Relaxed structures: P-6m2 MoP(10-10) on P4/mmm CoPt(101)

6 cells of MoP(10-10) on 5 of CoPt(101), with [1-213] along [10-1]; the film is strained by +1.1% and −1.9% in the plane and +0.2% along its normal. The learned potential PET-MAD placed the film on the substrate, for up to three pairs of terminations. DFT then relaxed up to 6 Å on each side of the interface, with the rest of the substrate held and the rest of the film rigid, and the same atoms of each slab alone.

The interface (30 Co, 30 Mo, 30 P and 30 Pt atoms), relaxed in r2SCAN+rVV10:
120
Lattice="0 4.573 0 -13.3594 0 0 0 0 38.4" pbc="T T F"
Co -10.687 1.34 6.914
Co -8.016 1.34 6.914
Co -5.344 1.34 6.914
Co -2.672 1.34 6.914
Co 0 1.34 6.914
Pt -12.023 3.627 6.914
Pt -9.352 3.627 6.914
Pt -6.68 3.627 6.914
Pt -4.008 3.627 6.914
Pt -1.336 3.627 6.914
Pt -12.023 0.615 9.082
Pt -9.352 0.615 9.082
Pt -6.68 0.615 9.082
Pt -4.008 0.615 9.082
Pt -1.336 0.615 9.082
Co -10.687 2.901 9.082
Co -8.016 2.901 9.082
Co -5.344 2.901 9.082
Co -2.672 2.901 9.082
Co 0 2.901 9.082
Pt -12.023 2.176 11.251
Pt -9.352 2.176 11.251
Pt -6.68 2.176 11.251
Pt -4.008 2.176 11.251
Pt -1.336 2.176 11.251
Co -10.687 4.463 11.251
Co -8.016 4.463 11.251
Co -5.344 4.463 11.251
Co -2.672 4.463 11.251
Co 0 4.463 11.251
Co -10.66 1.428 13.423
Co -8.046 1.427 13.421
Co -5.349 1.418 13.411
Co -2.677 1.427 13.432
Co -0.006 1.416 13.407
Pt -12.032 3.72 13.388
Pt -9.356 3.738 13.391
Pt -6.679 3.72 13.384
Pt -4.013 3.722 13.427
Pt -1.337 3.722 13.432
Co -10.711 2.926 15.475
Co -8.02 2.919 15.465
Pt -9.359 0.63 15.624
Pt -12.028 0.671 15.558
Pt -6.694 0.656 15.563
Pt -4.03 0.739 15.592
Pt -1.33 0.746 15.598
Co -5.35 2.984 15.555
Co -2.67 3.018 15.601
Co -0.011 2.989 15.582
Pt -9.362 2.422 17.631
Co -2.694 0.079 17.685
Pt -11.995 2.284 17.694
Pt -6.735 2.307 17.655
Co -13.309 4.55 17.721
Co -5.43 0.019 17.755
Pt -4.06 2.383 17.834
Co -10.674 0.05 17.87
Co -8.053 0.059 17.928
Pt -1.331 2.352 17.892
P -9.31 1.132 19.557
P -4.838 1.104 19.62
P -0.38 1.083 19.61
P -11.561 3.459 19.608
P -7.059 3.454 19.6
P -2.65 3.488 19.566
Mo -9.305 3.426 20.547
Mo -7.078 1.148 20.566
Mo -2.614 1.143 20.583
Mo -11.529 1.152 20.59
Mo -4.847 3.418 20.605
Mo -0.421 3.415 20.582
P -5.973 0.011 22.417
P -12.65 2.295 22.421
P -8.193 2.288 22.397
P -3.735 2.279 22.425
P -10.416 4.568 22.406
P -1.512 4.571 22.414
Mo -12.644 0.002 23.344
Mo -8.195 0.001 23.341
Mo -10.418 2.287 23.336
Mo -5.966 2.292 23.344
Mo -3.741 4.572 23.342
Mo -1.513 2.288 23.354
P -9.306 1.145 25.206
P -4.853 1.145 25.206
P -0.4 1.145 25.206
P -11.533 3.431 25.206
P -7.08 3.431 25.206
P -2.627 3.431 25.206
Mo -11.535 1.146 26.146
Mo -7.082 1.146 26.146
Mo -2.628 1.146 26.146
Mo -9.308 3.432 26.146
Mo -4.855 3.432 26.146
Mo -0.402 3.432 26.146
P -10.423 0.003 28.009
P -5.97 0.003 28.009
P -1.517 0.003 28.009
P -12.65 2.29 28.009
P -8.197 2.29 28.009
P -3.743 2.29 28.009
Mo -12.651 0.003 28.94
Mo -8.198 0.003 28.94
Mo -3.744 0.003 28.94
Mo -10.424 2.289 28.94
Mo -5.971 2.289 28.94
Mo -1.518 2.289 28.94
P -9.312 1.145 30.842
P -4.859 1.145 30.842
P -0.405 1.145 30.842
P -11.538 3.431 30.842
P -7.085 3.431 30.842
P -2.632 3.431 30.842
Mo -11.539 1.145 31.561
Mo -7.086 1.145 31.561
Mo -2.632 1.145 31.561
Mo -9.312 3.431 31.561
Mo -4.859 3.431 31.561
Mo -0.406 3.431 31.561

The strained slab of P-6m2 MoP(10-10) alone (30 Mo and 30 P atoms), relaxed in r2SCAN+rVV10:
60
Lattice="0 4.573 0 -13.3594 0 0 0 0 25.6" pbc="T T F"
P -9.319 1.158 6.765
P -4.865 1.158 6.765
P -0.412 1.158 6.765
P -11.545 3.445 6.765
P -7.092 3.445 6.765
P -2.639 3.445 6.765
Mo -11.545 1.157 7.817
Mo -7.092 1.157 7.817
Mo -2.639 1.157 7.817
Mo -9.318 3.444 7.817
Mo -4.865 3.444 7.817
Mo -0.412 3.444 7.817
P -10.432 0.014 9.629
P -5.979 0.014 9.629
P -1.526 0.014 9.629
P -12.659 2.301 9.629
P -8.206 2.301 9.629
P -3.752 2.301 9.629
Mo -12.659 0.014 10.565
Mo -8.206 0.014 10.565
Mo -3.753 0.014 10.565
Mo -10.432 2.301 10.565
Mo -5.979 2.301 10.565
Mo -1.526 2.301 10.565
P -9.318 1.158 12.423
P -4.865 1.158 12.423
P -0.412 1.158 12.423
P -11.545 3.444 12.423
P -7.092 3.444 12.423
P -2.639 3.444 12.423
Mo -11.547 1.159 13.364
Mo -7.094 1.159 13.364
Mo -2.64 1.159 13.364
Mo -9.32 3.445 13.364
Mo -4.867 3.445 13.364
Mo -0.414 3.445 13.364
P -10.435 0.016 15.226
P -5.982 0.016 15.226
P -1.529 0.016 15.226
P -12.662 2.303 15.226
P -8.209 2.303 15.226
P -3.755 2.303 15.226
Mo -12.663 0.015 16.157
Mo -8.21 0.015 16.157
Mo -3.756 0.015 16.157
Mo -10.436 2.302 16.157
Mo -5.983 2.302 16.157
Mo -1.53 2.302 16.157
P -9.324 1.158 18.059
P -4.87 1.158 18.059
P -0.417 1.158 18.059
P -11.55 3.444 18.059
P -7.097 3.444 18.059
P -2.644 3.444 18.059
Mo -11.551 1.158 18.779
Mo -7.098 1.158 18.779
Mo -2.644 1.158 18.779
Mo -9.324 3.444 18.779
Mo -4.871 3.444 18.779
Mo -0.418 3.444 18.779
